Relaxed point defects in S6ScIn3 (Pm)

Each is one defect in a periodic cell, named by the atoms that it adds and removes. Nearby atoms may have rearranged, and its site needn't be the most stable one. Unless it was free, the lattice is the bulk crystal's, which may come from another functional.

One Sc vacancy (In18S36Sc5, net moment 1 μB), relaxed in r2SCAN+rVV10:
59
Lattice="-6.6753 0 9.1538 -0.0756 0 -18.4084 0 -11.5507 0" pbc="T T T"
In -1.236 -5.665 -16.331
In -1.107 -9.439 -16.17
In -1.192 -2.141 -15.905
S -2.183 -11.523 -14.772
S -2.363 -7.597 -14.696
S -2.413 -3.94 -14.55
In -2.274 -7.726 -12.293
In -2.234 -0.02 -12.347
In -2.283 -3.874 -12.1
S -1.05 -1.908 -11.26
S -4.471 -0.095 -11.278
S -4.525 -7.705 -11.201
S -4.595 -3.897 -11.214
S -1.253 -9.654 -11.103
S -1.132 -5.839 -11.133
S -3.324 -2.152 -8.605
S -6.082 -10.94 -8.377
S -4.412 -9.883 -8.309
S -6.741 -7.514 -8.328
S -3.465 -5.905 -8.277
S -6.745 -3.743 -8.34
In -1.231 -1.883 -7.371
In -1.199 -5.759 -7.173
Sc -4.431 -3.748 -7.179
In -0.799 -9.71 -6.771
Sc -4.695 -7.576 -6.841
S -2.351 -11.468 -5.828
S -5.537 -1.733 -5.76
S -2.305 -7.757 -5.586
S -2.254 -3.791 -5.611
S -5.635 -5.576 -5.507
S -5.735 -9.338 -5.315
In -2.227 -11.545 -3.428
In -5.571 -1.936 -3.382
In -2.28 -7.726 -3.162
In -2.247 -3.854 -3.202
In -5.575 -5.777 -3.109
In -5.634 -9.599 -2.952
S -1.139 -1.87 -2.167
S -4.403 -0.057 -2.177
S -1.164 -9.69 -2.105
S -1.151 -5.79 -2.082
S -4.473 -3.784 -2.102
S -4.445 -7.657 -1.935
S -6.538 -11.504 0.812
S -6.604 -3.88 0.821
S -6.703 -7.8 0.927
S -3.417 -5.716 0.918
S -3.269 -9.598 0.956
S -3.197 -1.937 0.995
Sc -4.431 -7.662 2.13
Sc -4.357 -0.025 2.106
Sc -4.484 -3.802 2.174
S -5.609 -5.781 3.62
S -5.567 -1.867 3.591
S -5.31 -9.639 3.748
In -5.565 -5.818 6.02
In -5.541 -1.979 5.981
In -5.532 -9.67 6.168
